Relaxed structures: Pnma ZrPtGe(100) on Fm-3m CoSi2(110)

4 cells of ZrPtGe(100) on 6 of CoSi2(110), with [001] along [1-10]; the film is strained by +0.1% and −2.3% in the plane and +1.2% along its normal. The learned potential PET-MAD placed the film on the substrate, for up to three pairs of terminations. DFT then relaxed up to 6 Å on each side of the interface, with the rest of the substrate held and the rest of the film rigid, and the same atoms of each slab alone.

The strained slab of Pnma ZrPtGe(100) alone (32 Ge, 32 Pt and 32 Zr atoms), relaxed in r2SCAN+rVV10:
96
Lattice="7.5065 0 0 0 15.9238 0 0 0 25.6" pbc="T T F"
Ge 7.177 0.017 6.828
Pt 5.65 2.007 6.765
Ge 7.177 3.998 6.828
Pt 5.65 5.988 6.765
Ge 7.178 7.979 6.828
Pt 5.65 9.969 6.765
Ge 7.177 11.96 6.828
Pt 5.65 13.95 6.765
Ge 3.167 2.007 7.158
Ge 3.167 5.988 7.158
Ge 3.167 9.969 7.158
Ge 3.167 13.95 7.158
Pt 1.928 0.017 7.942
Pt 1.928 3.998 7.942
Pt 1.928 7.979 7.942
Pt 1.928 11.96 7.942
Zr 4.796 0.017 8.57
Zr 4.796 3.998 8.57
Zr 4.796 7.979 8.57
Zr 4.796 11.96 8.57
Zr 0.03 2.008 8.89
Zr 0.03 5.988 8.89
Zr 0.03 9.97 8.89
Zr 0.03 13.95 8.89
Pt 2.894 2.007 9.801
Pt 2.894 5.988 9.802
Pt 2.894 9.969 9.802
Pt 2.894 13.95 9.802
Ge 1.505 0.017 10.468
Ge 5.275 2.007 10.509
Ge 1.505 3.998 10.468
Ge 5.275 5.988 10.509
Ge 1.505 7.979 10.468
Ge 5.275 9.969 10.509
Ge 1.505 11.96 10.468
Ge 5.275 13.95 10.509
Pt 6.644 0.017 11.194
Pt 6.644 3.998 11.194
Pt 6.644 7.979 11.194
Pt 6.644 11.96 11.194
Zr 3.793 0.014 12.003
Zr 3.793 3.995 12.003
Zr 3.793 7.976 12.003
Zr 3.793 11.957 12.003
Zr 1.044 2.008 12.34
Zr 1.044 5.989 12.34
Zr 1.044 9.97 12.34
Zr 1.044 13.951 12.34
Pt 5.702 2.012 13.145
Pt 5.702 5.993 13.145
Pt 5.702 9.974 13.145
Pt 5.702 13.955 13.145
Ge 7.072 0.023 13.834
Ge 7.072 4.004 13.834
Ge 7.072 7.985 13.834
Ge 7.072 11.966 13.834
Ge 3.319 2.01 13.889
Ge 3.319 5.991 13.889
Ge 3.319 9.972 13.889
Ge 3.319 13.953 13.889
Pt 1.942 0.022 14.501
Pt 1.942 4.003 14.501
Pt 1.942 7.984 14.501
Pt 1.942 11.965 14.501
Zr 4.82 0.023 15.44
Zr 4.82 4.004 15.44
Zr 4.82 7.985 15.44
Zr 4.82 11.966 15.44
Zr 0.028 2.012 15.709
Zr 0.028 5.992 15.709
Zr 0.028 9.973 15.709
Zr 0.028 13.954 15.709
Pt 2.957 2.014 16.484
Pt 2.957 5.995 16.484
Pt 2.957 9.976 16.484
Pt 2.957 13.957 16.484
Ge 1.579 0.023 17.064
Ge 1.579 4.004 17.064
Ge 1.579 7.985 17.064
Ge 1.579 11.966 17.064
Ge 5.31 2.013 17.514
Ge 5.31 5.994 17.514
Ge 5.31 9.975 17.514
Ge 5.31 13.956 17.514
Pt 6.739 0.023 17.939
Pt 6.739 4.004 17.939
Pt 6.739 7.984 17.939
Pt 6.739 11.966 17.939
Zr 3.791 0.022 18.626
Zr 3.791 4.003 18.626
Zr 3.791 7.983 18.626
Zr 3.791 11.964 18.626
Zr 0.919 2.016 18.843
Zr 0.919 5.997 18.843
Zr 0.919 9.977 18.843
Zr 0.919 13.958 18.843
